Relaxed structures: C2/m Ni3Sn4(20-1) on Pnma CaH2(001)

3 cells of Ni3Sn4(20-1) on 4 of CaH2(001), with [112] along [010]; the film is strained by +1.4% and −1.4% in the plane and +0.2% along its normal. The learned potential PET-MAD placed the film on the substrate, for up to three pairs of terminations. DFT then relaxed up to 6 Å on each side of the interface, with the rest of the substrate held and the rest of the film rigid, and the same atoms of each slab alone.

The interface (48 Ca, 96 H, 27 Ni and 36 Sn atoms), relaxed in r2SCAN+rVV10:
207
Lattice="-7.0857 0 0 -3.5428 -11.7693 0 0 0 46.08" pbc="T T F"
H -7.974 -8.61 6.781
H -4.431 -8.61 6.781
H -4.431 -2.726 6.781
H -0.889 -2.726 6.781
H -9.746 -11.014 7.24
H -6.203 -11.014 7.24
H -6.203 -5.129 7.24
H -2.66 -5.129 7.24
Ca -6.199 -7.365 7.268
Ca -2.656 -7.365 7.268
Ca -6.199 -1.48 7.268
Ca -2.656 -1.48 7.268
H -7.971 -6.674 8.4
H -4.429 -6.674 8.4
H -4.429 -0.789 8.4
H -0.886 -0.789 8.4
Ca -7.973 -10.327 8.509
Ca -4.43 -10.327 8.509
Ca -7.973 -4.442 8.509
Ca -4.43 -4.442 8.509
H -6.203 -8.697 9.108
H -2.66 -8.697 9.108
H -6.203 -2.812 9.108
H -2.66 -2.812 9.108
H -9.742 -11.633 10.02
H -6.199 -11.633 10.02
H -6.199 -5.748 10.02
H -2.656 -5.748 10.02
Ca -7.972 -7.411 10.476
Ca -4.429 -7.411 10.476
Ca -4.429 -1.527 10.476
Ca -0.886 -1.527 10.476
H -7.971 -9.684 10.717
H -4.428 -9.684 10.717
H -7.971 -3.8 10.717
H -4.428 -3.8 10.717
H -6.2 -7.982 11.671
H -2.657 -7.982 11.671
H -6.2 -2.097 11.671
H -2.657 -2.097 11.671
Ca -9.743 -10.237 11.943
Ca -6.2 -10.237 11.943
Ca -6.2 -4.352 11.943
Ca -2.657 -4.352 11.943
H -7.971 -6.043 12.372
H -4.428 -6.043 12.372
H -4.428 -0.158 12.372
H -0.886 -0.158 12.372
H -7.971 -8.985 13.377
H -4.428 -8.985 13.377
H -7.971 -3.101 13.377
H -4.428 -3.101 13.377
Ca -6.2 -7.294 13.806
Ca -2.657 -7.294 13.806
Ca -6.2 -1.41 13.806
Ca -2.657 -1.41 13.806
H -9.743 -10.924 14.078
H -6.2 -10.924 14.078
H -6.2 -5.04 14.078
H -2.657 -5.04 14.078
H -7.971 -6.73 15.053
H -4.428 -6.73 15.053
H -4.428 -0.845 15.053
H -0.886 -0.845 15.053
Ca -7.971 -10.36 15.325
Ca -4.428 -10.36 15.325
Ca -7.971 -4.475 15.325
Ca -4.428 -4.475 15.325
H -6.2 -8.668 15.754
H -2.657 -8.668 15.754
H -6.2 -2.784 15.754
H -2.657 -2.784 15.754
H -9.743 -11.611 16.759
H -6.2 -11.611 16.759
H -6.2 -5.726 16.759
H -2.657 -5.726 16.759
Ca -7.971 -7.417 17.188
Ca -4.428 -7.417 17.188
Ca -4.428 -1.533 17.188
Ca -0.886 -1.533 17.188
H -7.971 -9.672 17.46
H -4.428 -9.672 17.46
H -7.971 -3.787 17.46
H -4.428 -3.787 17.46
H -6.2 -7.982 18.434
H -2.657 -7.982 18.434
H -6.2 -2.097 18.434
H -2.657 -2.097 18.434
Ca -9.743 -10.237 18.706
Ca -6.2 -10.237 18.706
Ca -6.2 -4.352 18.706
Ca -2.657 -4.352 18.706
H -7.971 -6.043 19.136
H -4.428 -6.043 19.136
H -4.428 -0.158 19.136
H -0.886 -0.158 19.136
H -7.971 -8.985 20.14
H -4.428 -8.985 20.14
H -7.971 -3.101 20.14
H -4.428 -3.101 20.14
Ca -6.2 -7.294 20.569
Ca -2.657 -7.294 20.569
Ca -6.2 -1.41 20.569
Ca -2.657 -1.41 20.569
H -9.746 -10.941 20.834
H -6.209 -10.94 20.834
H -6.2 -5.024 20.819
H -2.64 -5.036 20.823
H -7.967 -6.754 21.808
H -4.423 -6.741 21.788
H -0.895 -0.868 21.843
H -4.43 -0.839 21.806
Ca -4.411 -4.488 22.034
Ca -7.977 -10.351 22.062
Ca -4.442 -10.375 22.05
Ca -7.96 -4.478 22.071
H -6.208 -8.717 22.464
H -2.677 -8.726 22.477
H -2.649 -2.753 22.529
H -6.166 -2.794 22.629
H -2.594 -5.719 23.413
H -6.19 -5.637 23.362
H -9.784 -11.671 23.512
H -6.239 -11.633 23.572
Ca -4.434 -7.469 23.91
Ca -4.394 -1.475 23.929
Ca -7.981 -7.456 23.962
Ca -0.985 -1.474 24.036
H -4.321 -3.686 24.107
H -8.017 -9.743 24.239
H -4.486 -9.732 24.199
H -7.966 -3.661 24.215
H -6.203 -7.967 25.045
H -2.681 -8.066 25.099
Ca -6.075 -4.21 25.154
Ca -2.637 -4.445 25.308
H -2.781 -2.198 25.298
H -6.163 -1.854 25.308
Ca -9.859 -10.35 25.386
Ca -6.223 -10.112 25.517
H -4.442 -5.883 25.519
H -7.744 -5.667 25.65
H -1.141 -0.056 25.965
H -7.878 -11.595 26.142
Sn -6.153 -1.482 27.404
Ni -1.326 -0.383 27.519
Sn -4.428 -6.226 27.575
Sn -7.451 -5.422 27.611
Ni -7.76 -11.584 27.732
Sn -8.495 -8.996 27.668
Sn -3.106 -2.125 27.69
Ni -3.939 -8.59 27.959
Ni -5.224 -3.789 27.987
Ni -2.797 -4.497 28.077
Ni -6.398 -7.721 28.176
Ni -7.803 -3.04 28.537
Ni -10.112 -10.826 28.639
Sn -5.702 -10.136 28.796
Ni -9.142 -6.849 28.79
Sn -0.725 -0.967 30.149
Sn -3.033 -8.713 30.294
Sn -1.848 -4.71 30.316
Sn -8.44 -11.449 30.396
Sn -5.982 -3.563 30.398
Sn -7.278 -7.418 30.515
Sn -5.869 -10.059 31.768
Sn -4.665 -6.123 31.831
Sn -3.503 -2.181 31.83
Ni -6.053 -1.442 32.097
Ni -8.399 -9.283 32.163
Ni -7.202 -5.314 32.157
Ni -3.881 -8.494 32.573
Ni -2.701 -4.571 32.573
Ni -1.52 -0.648 32.573
Ni -7.627 -11.654 32.992
Ni -6.447 -7.731 32.992
Ni -5.266 -3.808 32.992
Sn -10.186 -10.865 33.322
Sn -9.005 -6.942 33.322
Sn -7.824 -3.018 33.322
Sn -7.54 -9.534 34.618
Sn -6.359 -5.611 34.618
Sn -5.178 -1.688 34.618
Sn -4.749 -8.233 34.909
Sn -3.568 -4.31 34.909
Sn -2.387 -0.387 34.909
Sn -3.276 -10.815 36.357
Sn -2.095 -6.892 36.357
Sn -0.914 -2.969 36.357
Ni -5.84 -10.043 36.498
Ni -4.659 -6.12 36.498
Ni -3.478 -2.197 36.498
Ni -8.361 -9.28 36.977
Ni -7.18 -5.357 36.977
Ni -5.999 -1.434 36.977
Ni -3.875 -8.494 37.351
Ni -2.694 -4.571 37.351
Ni -1.513 -0.648 37.351
Sn -7.58 -11.656 37.757
Sn -6.4 -7.733 37.757
Sn -5.219 -3.81 37.757
Sn -5.004 -10.291 39.096
Sn -3.823 -6.368 39.096
Sn -2.642 -2.445 39.096
Sn -9.243 -9.011 39.336
Sn -8.062 -5.088 39.336
Sn -6.881 -1.165 39.336

The strained slab of C2/m Ni3Sn4(20-1) alone (27 Ni and 36 Sn atoms), relaxed in r2SCAN+rVV10:
63
Lattice="-7.0857 0 0 -3.5428 -11.7693 0 0 0 25.6" pbc="T T F"
Sn -8.553 -9.213 6.874
Sn -7.372 -5.29 6.874
Sn -6.191 -1.367 6.874
Ni -3.869 -8.49 7.383
Ni -2.688 -4.566 7.383
Ni -1.507 -0.643 7.383
Ni -7.712 -11.607 7.538
Ni -6.531 -7.684 7.537
Ni -5.35 -3.761 7.538
Sn -5.683 -10.082 7.821
Sn -4.502 -6.159 7.82
Sn -3.321 -2.235 7.821
Ni -10.154 -10.87 8.039
Ni -8.973 -6.946 8.039
Ni -7.792 -3.023 8.039
Sn -3.025 -8.743 9.672
Sn -1.844 -4.82 9.672
Sn -0.663 -0.897 9.672
Sn -8.46 -11.38 9.909
Sn -7.279 -7.457 9.909
Sn -6.099 -3.534 9.909
Sn -5.857 -10.029 11.104
Sn -4.676 -6.106 11.104
Sn -3.495 -2.183 11.104
Ni -8.417 -9.254 11.58
Ni -7.236 -5.331 11.58
Ni -6.055 -1.408 11.58
Ni -3.881 -8.482 11.968
Ni -2.7 -4.559 11.968
Ni -1.519 -0.636 11.968
Ni -7.627 -11.642 12.388
Ni -6.446 -7.719 12.388
Ni -5.265 -3.796 12.388
Sn -10.185 -10.853 12.718
Sn -9.004 -6.93 12.718
Sn -7.824 -3.007 12.718
Sn -7.539 -9.523 14.014
Sn -6.359 -5.6 14.014
Sn -5.178 -1.677 14.014
Sn -4.749 -8.221 14.305
Sn -3.568 -4.298 14.305
Sn -2.387 -0.375 14.305
Sn -3.276 -10.804 15.753
Sn -2.095 -6.881 15.753
Sn -0.914 -2.958 15.753
Ni -5.839 -10.031 15.894
Ni -4.658 -6.108 15.894
Ni -3.477 -2.185 15.894
Ni -8.36 -9.268 16.373
Ni -7.179 -5.345 16.373
Ni -5.998 -1.422 16.373
Ni -3.875 -8.482 16.747
Ni -2.694 -4.559 16.747
Ni -1.513 -0.636 16.747
Sn -7.58 -11.645 17.152
Sn -6.399 -7.721 17.152
Sn -5.218 -3.798 17.152
Sn -5.003 -10.279 18.492
Sn -3.822 -6.356 18.492
Sn -2.642 -2.433 18.492
Sn -9.242 -8.999 18.732
Sn -8.062 -5.076 18.732
Sn -6.88 -1.153 18.732

The interface (48 Ca, 96 H, 27 Ni and 36 Sn atoms), relaxed in r2SCAN+rVV10:
207
Lattice="-7.0857 0 0 -3.5428 -11.7693 0 0 0 46.08" pbc="T T F"
H -7.974 -8.61 6.579
H -4.431 -8.61 6.579
H -4.431 -2.726 6.579
H -0.889 -2.726 6.579
H -9.746 -11.014 7.037
H -6.203 -11.014 7.037
H -6.203 -5.129 7.037
H -2.66 -5.129 7.037
Ca -6.199 -7.365 7.066
Ca -2.656 -7.365 7.066
Ca -6.199 -1.48 7.066
Ca -2.656 -1.48 7.066
H -7.971 -6.674 8.198
H -4.429 -6.674 8.198
H -4.429 -0.789 8.198
H -0.886 -0.789 8.198
Ca -7.973 -10.327 8.306
Ca -4.43 -10.327 8.306
Ca -7.973 -4.442 8.306
Ca -4.43 -4.442 8.306
H -6.203 -8.697 8.905
H -2.66 -8.697 8.905
H -6.203 -2.812 8.905
H -2.66 -2.812 8.905
H -9.742 -11.633 9.817
H -6.199 -11.633 9.817
H -6.199 -5.748 9.817
H -2.656 -5.748 9.817
Ca -7.972 -7.411 10.273
Ca -4.429 -7.411 10.273
Ca -4.429 -1.527 10.273
Ca -0.886 -1.527 10.273
H -7.971 -9.684 10.514
H -4.428 -9.684 10.514
H -7.971 -3.8 10.514
H -4.428 -3.8 10.514
H -6.2 -7.982 11.468
H -2.657 -7.982 11.468
H -6.2 -2.097 11.468
H -2.657 -2.097 11.468
Ca -9.743 -10.237 11.741
Ca -6.2 -10.237 11.741
Ca -6.2 -4.352 11.741
Ca -2.657 -4.352 11.741
H -7.971 -6.043 12.17
H -4.428 -6.043 12.17
H -4.428 -0.158 12.17
H -0.886 -0.158 12.17
H -7.971 -8.985 13.174
H -4.428 -8.985 13.174
H -7.971 -3.101 13.174
H -4.428 -3.101 13.174
Ca -6.2 -7.294 13.604
Ca -2.657 -7.294 13.604
Ca -6.2 -1.41 13.604
Ca -2.657 -1.41 13.604
H -9.743 -10.924 13.876
H -6.2 -10.924 13.876
H -6.2 -5.04 13.876
H -2.657 -5.04 13.876
H -7.971 -6.73 14.85
H -4.428 -6.73 14.85
H -4.428 -0.845 14.85
H -0.886 -0.845 14.85
Ca -7.971 -10.36 15.122
Ca -4.428 -10.36 15.122
Ca -7.971 -4.475 15.122
Ca -4.428 -4.475 15.122
H -6.2 -8.668 15.551
H -2.657 -8.668 15.551
H -6.2 -2.784 15.551
H -2.657 -2.784 15.551
H -9.743 -11.611 16.556
H -6.2 -11.611 16.556
H -6.2 -5.726 16.556
H -2.657 -5.726 16.556
Ca -7.971 -7.417 16.985
Ca -4.428 -7.417 16.985
Ca -4.428 -1.533 16.985
Ca -0.886 -1.533 16.985
H -7.971 -9.672 17.257
H -4.428 -9.672 17.257
H -7.971 -3.787 17.257
H -4.428 -3.787 17.257
H -6.2 -7.982 18.232
H -2.657 -7.982 18.232
H -6.2 -2.097 18.232
H -2.657 -2.097 18.232
Ca -9.743 -10.237 18.504
Ca -6.2 -10.237 18.504
Ca -6.2 -4.352 18.504
Ca -2.657 -4.352 18.504
H -7.971 -6.043 18.933
H -4.428 -6.043 18.933
H -4.428 -0.158 18.933
H -0.886 -0.158 18.933
H -7.971 -8.985 19.937
H -4.428 -8.985 19.937
H -7.971 -3.101 19.937
H -4.428 -3.101 19.937
Ca -6.2 -7.294 20.367
Ca -2.657 -7.294 20.367
Ca -6.2 -1.41 20.367
Ca -2.657 -1.41 20.367
H -9.738 -10.932 20.605
H -6.212 -10.931 20.602
H -6.194 -5.041 20.622
H -2.653 -5.038 20.624
H -7.968 -6.732 21.637
H -4.43 -6.718 21.558
H -4.429 -0.871 21.6
H -0.885 -0.876 21.579
Ca -4.433 -10.389 21.821
Ca -7.958 -4.471 21.84
Ca -7.978 -10.363 21.856
Ca -4.425 -4.475 21.873
H -6.172 -8.684 22.279
H -2.702 -8.673 22.266
H -6.166 -2.81 22.316
H -2.665 -2.841 22.349
H -9.729 -11.598 23.188
H -6.23 -11.588 23.162
H -6.098 -5.71 23.28
H -2.738 -5.705 23.265
Ca -4.439 -7.493 23.63
Ca -0.858 -1.474 23.737
Ca -7.991 -7.386 23.819
Ca -4.439 -1.492 23.793
H -4.436 -9.659 23.911
H -7.904 -3.696 23.927
H -8.013 -9.588 23.967
H -4.419 -3.815 24.083
H -2.753 -7.987 25
H -6.148 -7.947 25
H -6.212 -2.145 25.035
H -2.624 -2.09 24.951
Ca -9.785 -10.312 25.136
Ca -6.225 -10.285 25.082
Ca -2.534 -4.274 25.06
Ca -6.237 -4.367 25.156
H -4.471 -11.658 25.29
H -7.986 -5.737 25.327
H -7.979 -11.631 25.41
H -4.196 -5.425 26.207
Sn -2.531 -1.582 27.744
Sn -4.75 -9.265 27.759
Sn -8.76 -8.309 27.824
Sn -3.921 -6.286 27.809
Sn -7.896 -4.174 28.016
Sn -6.684 -0.424 27.979
Sn -5.326 -2.938 29.196
Sn -7.639 -10.78 29.379
Sn -6.502 -6.838 29.398
Ni -1.944 -6.074 29.495
Ni -3.08 -9.983 29.645
Ni -0.8 -2.116 29.748
Ni -5.69 -9.203 30.117
Ni -4.527 -5.293 30.07
Ni -3.38 -1.381 30.142
Ni -7.089 -4.532 30.545
Ni -8.233 -8.437 30.565
Ni -5.83 -0.627 30.562
Sn -4.859 -11.588 30.711
Sn -2.548 -3.769 30.701
Sn -3.657 -7.697 30.8
Sn -9.331 -10.272 32.161
Sn -8.162 -6.321 32.154
Sn -6.982 -2.427 32.16
Sn -5.379 -5.036 32.442
Sn -6.563 -8.947 32.475
Sn -4.196 -1.124 32.494
Sn -5.067 -11.563 33.76
Sn -3.886 -7.64 33.76
Sn -2.705 -3.717 33.76
Ni -7.625 -10.774 34.088
Ni -6.444 -6.851 34.088
Ni -5.263 -2.927 34.088
Ni -3.108 -10.017 34.509
Ni -1.927 -6.094 34.509
Ni -0.747 -2.171 34.509
Ni -5.673 -9.254 34.929
Ni -4.493 -5.331 34.929
Ni -3.312 -1.408 34.929
Sn -8.232 -8.463 35.341
Sn -7.052 -4.54 35.341
Sn -5.871 -0.617 35.341
Sn -6.795 -11.048 36.578
Sn -5.614 -7.125 36.578
Sn -4.433 -3.202 36.578
Sn -3.973 -9.754 36.797
Sn -2.792 -5.831 36.797
Sn -1.611 -1.908 36.797
Ni -5.081 -11.557 38.441
Ni -3.9 -7.634 38.441
Ni -2.719 -3.711 38.441
Sn -8.372 -8.423 38.51
Sn -7.191 -4.5 38.51
Sn -6.011 -0.577 38.51
Ni -7.545 -10.813 38.957
Ni -6.364 -6.89 38.957
Ni -5.183 -2.967 38.957
Ni -3.087 -10.019 39.067
Ni -1.907 -6.096 39.067
Ni -0.726 -2.173 39.067
Sn -5.505 -9.287 39.615
Sn -4.324 -5.364 39.615
Sn -3.143 -1.44 39.615

The strained slab of C2/m Ni3Sn4(20-1) alone (27 Ni and 36 Sn atoms), relaxed in r2SCAN+rVV10:
63
Lattice="-7.0857 0 0 -3.5428 -11.7693 0 0 0 25.6" pbc="T T F"
Sn -4.868 -9.456 6.836
Sn -3.686 -5.525 6.837
Sn -2.504 -1.603 6.837
Sn -9.031 -8.192 7.028
Sn -7.848 -4.271 7.027
Sn -6.664 -0.349 7.026
Sn -7.658 -10.751 8.406
Sn -6.478 -6.828 8.405
Sn -5.296 -2.905 8.406
Ni -3.102 -9.985 8.79
Ni -1.922 -6.062 8.791
Ni -0.74 -2.139 8.79
Ni -5.712 -9.198 9.227
Ni -4.531 -5.275 9.228
Ni -3.349 -1.352 9.228
Ni -8.207 -8.446 9.668
Ni -7.026 -4.523 9.668
Ni -5.845 -0.6 9.669
Sn -4.86 -11.595 9.793
Sn -3.68 -7.672 9.794
Sn -2.498 -3.748 9.794
Sn -9.33 -10.248 11.27
Sn -8.149 -6.326 11.271
Sn -6.968 -2.402 11.271
Sn -6.547 -8.944 11.591
Sn -5.366 -5.021 11.591
Sn -4.185 -1.098 11.591
Sn -5.06 -11.546 12.875
Sn -3.879 -7.623 12.875
Sn -2.698 -3.7 12.875
Ni -7.618 -10.757 13.203
Ni -6.437 -6.833 13.203
Ni -5.256 -2.91 13.203
Ni -3.101 -10 13.624
Ni -1.92 -6.077 13.624
Ni -0.74 -2.154 13.624
Ni -5.667 -9.237 14.044
Ni -4.486 -5.314 14.044
Ni -3.305 -1.391 14.044
Sn -8.226 -8.446 14.456
Sn -7.045 -4.523 14.456
Sn -5.864 -0.6 14.456
Sn -6.788 -11.031 15.693
Sn -5.607 -7.108 15.693
Sn -4.426 -3.185 15.693
Sn -3.966 -9.737 15.912
Sn -2.785 -5.814 15.912
Sn -1.604 -1.891 15.912
Ni -5.074 -11.54 17.555
Sn -8.365 -8.406 17.625
Ni -3.893 -7.617 17.555
Sn -7.184 -4.483 17.625
Ni -2.712 -3.694 17.555
Sn -6.003 -0.56 17.625
Ni -7.538 -10.796 18.072
Ni -6.357 -6.873 18.072
Ni -5.176 -2.95 18.072
Ni -3.08 -10.002 18.182
Ni -1.9 -6.079 18.182
Ni -0.719 -2.156 18.182
Sn -5.498 -9.27 18.73
Sn -4.317 -5.346 18.73
Sn -3.136 -1.423 18.73

The interface (48 Ca, 96 H, 27 Ni and 36 Sn atoms), relaxed in r2SCAN+rVV10:
207
Lattice="-7.0857 0 0 -3.5428 -11.7693 0 0 0 48" pbc="T T F"
H -7.974 -8.61 7.298
H -4.431 -8.61 7.298
H -4.431 -2.726 7.298
H -0.889 -2.726 7.298
H -9.746 -11.014 7.757
H -6.203 -11.014 7.757
Ca -6.199 -7.365 7.785
Ca -2.656 -7.365 7.785
H -6.203 -5.129 7.757
H -2.66 -5.129 7.757
Ca -6.199 -1.48 7.785
Ca -2.656 -1.48 7.785
H -7.971 -6.674 8.917
H -4.429 -6.674 8.917
H -4.429 -0.789 8.917
H -0.886 -0.789 8.917
Ca -7.973 -10.327 9.026
Ca -4.43 -10.327 9.026
Ca -7.973 -4.442 9.026
Ca -4.43 -4.442 9.026
H -6.203 -8.697 9.624
H -2.66 -8.697 9.624
H -6.203 -2.812 9.624
H -2.66 -2.812 9.624
H -9.742 -11.633 10.537
H -6.199 -11.633 10.537
H -6.199 -5.748 10.537
H -2.656 -5.748 10.537
Ca -7.972 -7.411 10.992
Ca -4.429 -7.411 10.992
Ca -4.429 -1.527 10.992
Ca -0.886 -1.527 10.992
H -7.971 -9.684 11.233
H -4.428 -9.684 11.233
H -7.971 -3.8 11.233
H -4.428 -3.8 11.233
H -6.2 -7.982 12.188
H -2.657 -7.982 12.188
H -6.2 -2.097 12.188
H -2.657 -2.097 12.188
Ca -9.743 -10.237 12.46
Ca -6.2 -10.237 12.46
Ca -6.2 -4.352 12.46
Ca -2.657 -4.352 12.46
H -7.971 -6.043 12.889
H -4.428 -6.043 12.889
H -4.428 -0.158 12.889
H -0.886 -0.158 12.889
H -7.971 -8.985 13.894
H -4.428 -8.985 13.894
H -7.971 -3.101 13.894
H -4.428 -3.101 13.894
Ca -6.2 -7.294 14.323
Ca -2.657 -7.294 14.323
Ca -6.2 -1.41 14.323
Ca -2.657 -1.41 14.323
H -9.743 -10.924 14.595
H -6.2 -10.924 14.595
H -6.2 -5.04 14.595
H -2.657 -5.04 14.595
H -7.971 -6.73 15.569
H -4.428 -6.73 15.569
H -4.428 -0.845 15.569
H -0.886 -0.845 15.569
Ca -7.971 -10.36 15.841
Ca -4.428 -10.36 15.841
Ca -7.971 -4.475 15.841
Ca -4.428 -4.475 15.841
H -6.2 -8.668 16.271
H -2.657 -8.668 16.271
H -6.2 -2.784 16.271
H -2.657 -2.784 16.271
H -9.743 -11.611 17.275
H -6.2 -11.611 17.275
H -6.2 -5.726 17.275
H -2.657 -5.726 17.275
Ca -7.971 -7.417 17.704
Ca -4.428 -7.417 17.704
Ca -4.428 -1.533 17.704
Ca -0.886 -1.533 17.704
H -7.971 -9.672 17.977
H -4.428 -9.672 17.977
H -7.971 -3.787 17.977
H -4.428 -3.787 17.977
H -6.2 -7.982 18.951
H -2.657 -7.982 18.951
H -6.2 -2.097 18.951
H -2.657 -2.097 18.951
Ca -9.743 -10.237 19.223
Ca -6.2 -10.237 19.223
Ca -6.2 -4.352 19.223
Ca -2.657 -4.352 19.223
H -7.971 -6.043 19.652
H -4.428 -6.043 19.652
H -4.428 -0.158 19.652
H -0.886 -0.158 19.652
H -7.971 -8.985 20.657
H -4.428 -8.985 20.657
H -7.971 -3.101 20.657
H -4.428 -3.101 20.657
Ca -6.2 -7.294 21.086
Ca -2.657 -7.294 21.086
Ca -6.2 -1.41 21.086
Ca -2.657 -1.41 21.086
H -6.2 -5.048 21.318
H -2.66 -5.044 21.32
H -9.742 -10.932 21.359
H -6.192 -10.913 21.365
H -7.967 -6.766 22.3
H -4.431 -6.779 22.312
H -0.877 -0.85 22.33
H -4.433 -0.843 22.35
Ca -7.973 -4.499 22.528
Ca -4.432 -4.495 22.533
Ca -7.977 -10.362 22.574
Ca -4.407 -10.365 22.603
H -2.653 -8.69 23.013
H -6.216 -2.802 23.033
H -2.65 -2.788 23.028
H -6.179 -8.723 23.156
H -6.158 -5.759 23.841
H -2.701 -5.762 23.84
H -6.132 -11.606 23.992
H -9.781 -11.626 24.095
Ca -7.986 -7.435 24.438
Ca -4.384 -7.404 24.502
Ca -0.883 -1.559 24.461
Ca -4.431 -1.505 24.512
H -7.996 -3.737 24.603
H -4.429 -3.715 24.626
H -8.012 -9.647 24.713
H -4.337 -9.696 24.81
Ca -2.68 -4.464 25.697
Ca -6.214 -4.436 25.685
Ca -6.209 -10.166 25.773
H -2.626 -8.055 25.753
H -6.213 -2.134 25.786
H -2.652 -2.136 25.803
H -6.175 -7.938 25.896
H -7.978 -5.804 25.854
Ca -9.653 -10.304 26.049
H -4.455 -5.768 26.128
H -7.815 -11.685 26.188
H -1.12 -0.005 26.606
Sn -7.449 -8.155 28
Sn -2.446 -0.602 27.968
Sn -8.043 -4.249 28.229
Sn -4.228 -9.489 29.099
Sn -5.337 -5.559 29.18
Sn -6.521 -1.617 29.24
Ni -6.697 -10.268 29.47
Ni -7.867 -6.344 29.71
Ni -1.955 -2.377 29.677
Ni -9.303 -11.004 29.909
Ni -4.521 -3.153 29.937
Ni -3.331 -7.121 29.95
Ni -5.848 -7.853 30.335
Ni -4.688 -11.76 30.427
Ni -6.996 -3.913 30.53
Sn -8.493 -8.699 30.723
Sn -2.592 -4.728 30.651
Sn -3.776 -0.757 30.692
Sn -5.788 -9.96 31.979
Sn -6.95 -6.041 32.055
Sn -1.061 -2.109 32.056
Sn -10.099 -11.268 32.314
Sn -4.193 -7.365 32.304
Sn -5.328 -3.406 32.336
Sn -8.612 -8.671 33.636
Sn -2.708 -4.747 33.636
Sn -3.888 -0.824 33.636
Ni -4.085 -9.46 33.965
Ni -5.266 -5.537 33.965
Ni -6.447 -1.614 33.965
Ni -6.654 -10.217 34.386
Ni -7.835 -6.294 34.386
Ni -1.93 -2.371 34.386
Ni -9.219 -10.98 34.805
Ni -3.314 -7.057 34.805
Ni -4.495 -3.134 34.805
Sn -5.872 -7.846 35.135
Sn -7.053 -3.923 35.135
Sn -1.149 0 35.135
Sn -3.219 -9.174 36.446
Sn -4.4 -5.251 36.446
Sn -5.581 -1.328 36.446
Sn -7.51 -10.474 36.713
Sn -8.691 -6.551 36.713
Sn -2.786 -2.628 36.713
Sn -5.992 -7.879 38.146
Sn -7.173 -3.956 38.146
Sn -1.268 -0.033 38.146
Ni -8.618 -8.671 38.291
Ni -2.713 -4.748 38.291
Ni -3.894 -0.825 38.291
Ni -4.044 -9.429 38.825
Ni -5.225 -5.506 38.825
Ni -6.406 -1.583 38.825
Ni -6.623 -10.209 39.113
Ni -7.804 -6.286 39.113
Ni -1.899 -2.363 39.113
Sn -9.119 -10.964 39.536
Sn -3.214 -7.041 39.536
Sn -4.395 -3.118 39.536
Sn -7.492 -8.335 40.75
Sn -1.588 -4.412 40.75
Sn -2.768 -0.489 40.75

The strained slab of C2/m Ni3Sn4(20-1) alone (27 Ni and 36 Sn atoms), relaxed in r2SCAN+rVV10:
63
Lattice="-7.0857 0 0 -3.5428 -11.7693 0 0 0 25.92" pbc="T T F"
Sn -7.162 -8.277 6.594
Sn -8.338 -4.353 6.594
Sn -2.436 -0.431 6.594
Sn -4.181 -9.514 7.823
Sn -5.362 -5.591 7.823
Sn -6.543 -1.667 7.823
Ni -6.67 -10.268 8.205
Ni -7.851 -6.345 8.206
Ni -1.946 -2.421 8.206
Ni -9.239 -11.042 8.501
Ni -3.334 -7.12 8.501
Ni -4.516 -3.196 8.501
Ni -5.838 -7.874 9.001
Ni -7.018 -3.951 9.001
Ni -1.114 -0.028 9.001
Sn -8.467 -8.67 9.24
Sn -2.562 -4.747 9.238
Sn -3.743 -0.824 9.239
Sn -5.776 -9.994 10.62
Sn -6.957 -6.071 10.62
Sn -1.052 -2.148 10.621
Sn -10.072 -11.298 10.886
Sn -4.167 -7.375 10.886
Sn -5.348 -3.452 10.886
Sn -8.6 -8.7 12.21
Sn -2.695 -4.777 12.21
Sn -3.876 -0.854 12.21
Ni -4.073 -9.49 12.538
Ni -5.254 -5.567 12.538
Ni -6.434 -1.644 12.538
Ni -6.641 -10.247 12.959
Ni -7.822 -6.324 12.959
Ni -1.918 -2.401 12.959
Ni -9.207 -11.01 13.379
Ni -3.302 -7.087 13.379
Ni -4.483 -3.163 13.379
Sn -5.86 -7.876 13.708
Sn -7.041 -3.953 13.708
Sn -1.136 -0.03 13.708
Sn -3.207 -9.204 15.019
Sn -4.388 -5.281 15.019
Sn -5.569 -1.358 15.019
Sn -7.497 -10.504 15.286
Sn -8.678 -6.581 15.286
Sn -2.773 -2.658 15.286
Sn -5.979 -7.908 16.72
Sn -7.16 -3.985 16.72
Sn -1.256 -0.062 16.72
Ni -8.605 -8.701 16.865
Ni -2.7 -4.777 16.865
Ni -3.881 -0.855 16.865
Ni -4.032 -9.459 17.398
Ni -5.212 -5.536 17.398
Ni -6.393 -1.613 17.398
Ni -6.611 -10.239 17.686
Ni -7.792 -6.316 17.686
Ni -1.887 -2.393 17.686
Sn -9.107 -10.994 18.11
Sn -3.202 -7.071 18.11
Sn -4.383 -3.147 18.11
Sn -7.48 -8.365 19.324
Sn -1.575 -4.442 19.324
Sn -2.756 -0.519 19.324
